Relaxed structures: ZrS3 on MoS2

In the stack, the two sheets are strained by up to about 3% to share a cell.

The stack (Mo17S82Zr16), relaxed in r2SCAN+rVV10:
115
Lattice="11.1916 0 0 -4.8375 13.3433 0 0 0 26.3739" pbc="T T F"
S 4.737 0.261 6.999
S 7.745 1.047 7
S -0.441 1.832 7.004
S 2.568 2.615 7.005
S 5.574 3.399 7.007
S 8.581 4.186 7.011
S 0.395 4.97 7.011
S 3.402 5.753 7.009
S 6.41 6.536 7.009
S -1.773 7.319 7.008
S 1.232 8.105 7.003
S 4.238 8.891 7.003
S 7.245 9.674 7
S -0.937 10.462 6.997
S 2.07 11.246 6.998
S 5.077 12.032 6.995
S -3.108 12.817 6.997
Mo 11.186 0.006 8.548
Mo -2.673 10.997 8.547
Mo 0.335 11.783 8.547
Mo 3.345 12.566 8.547
Mo 3.001 0.793 8.552
Mo 6.009 1.575 8.554
Mo 9.016 2.363 8.558
Mo 0.834 3.147 8.558
Mo 3.84 3.932 8.56
Mo 6.846 4.717 8.563
Mo -1.339 5.502 8.565
Mo 1.668 6.289 8.563
Mo 4.676 7.073 8.56
Mo 7.683 7.858 8.558
Mo -0.502 8.643 8.554
Mo 2.502 9.427 8.553
Mo 5.51 10.214 8.551
S 4.733 0.253 10.1
S 7.746 1.035 10.101
S -0.437 1.821 10.104
S 2.569 2.61 10.11
S 5.574 3.391 10.113
S 8.578 4.18 10.117
S 0.397 4.965 10.114
S 3.404 5.753 10.113
S 6.412 6.542 10.113
S -1.774 7.329 10.113
S 1.229 8.112 10.111
S 4.236 8.898 10.104
S 7.244 9.683 10.1
S -0.937 10.467 10.097
S 2.072 11.251 10.097
S 5.078 12.033 10.102
S -3.111 12.813 10.097
S 1.061 3.245 13.436
S 4.111 4.222 13.449
S 6.058 4.912 13.441
S -0.144 6.586 13.439
S 2.908 7.565 13.443
S 3.629 11.584 13.433
S -4.501 12.567 13.443
S 5.324 0.893 13.462
S 7.269 1.589 13.465
S -0.89 2.563 13.466
S -2.089 5.893 13.451
S 4.86 8.244 13.457
S -3.297 9.22 13.467
S -1.349 9.912 13.462
S 1.683 10.892 13.472
S -2.553 13.257 13.459
Zr 0.701 1.238 15.046
Zr -0.505 4.575 15.045
Zr 4.484 6.237 15.045
Zr 3.277 9.575 15.046
Zr -2.926 11.243 15.049
Zr 2.066 12.913 15.05
Zr 5.693 2.906 15.051
Zr -1.716 7.905 15.051
S 9.401 0.4 15.898
S 3.199 2.069 15.899
S 8.191 3.738 15.899
S 1.991 5.405 15.897
S 6.981 7.071 15.899
S 0.782 8.739 15.899
S 5.772 10.409 15.898
S -0.428 12.076 15.899
S 6.299 1.236 16.935
S 0.1 2.906 16.932
S 5.09 4.575 16.934
S -1.11 6.239 16.935
S 3.88 7.908 16.932
S -2.32 9.577 16.935
S 2.673 11.244 16.933
S -3.53 12.913 16.933
Zr 3.804 0.404 17.784
Zr 8.796 2.071 17.784
Zr 2.595 3.739 17.784
Zr 7.587 5.407 17.785
Zr 1.386 7.075 17.784
Zr 6.377 8.743 17.784
Zr 0.177 10.411 17.784
Zr 5.168 12.079 17.785
S 8.431 0.06 19.384
S 10.378 0.749 19.376
S 2.231 1.728 19.384
S 4.178 2.417 19.376
S 7.222 3.396 19.384
S 9.169 4.085 19.376
S 1.021 5.064 19.384
S 2.969 5.753 19.376
S 6.012 6.732 19.384
S 7.96 7.421 19.376
S -0.188 8.4 19.384
S 1.759 9.089 19.376
S 4.803 10.067 19.384
S 6.75 10.757 19.376
S -1.398 11.735 19.384
S 0.55 12.424 19.376
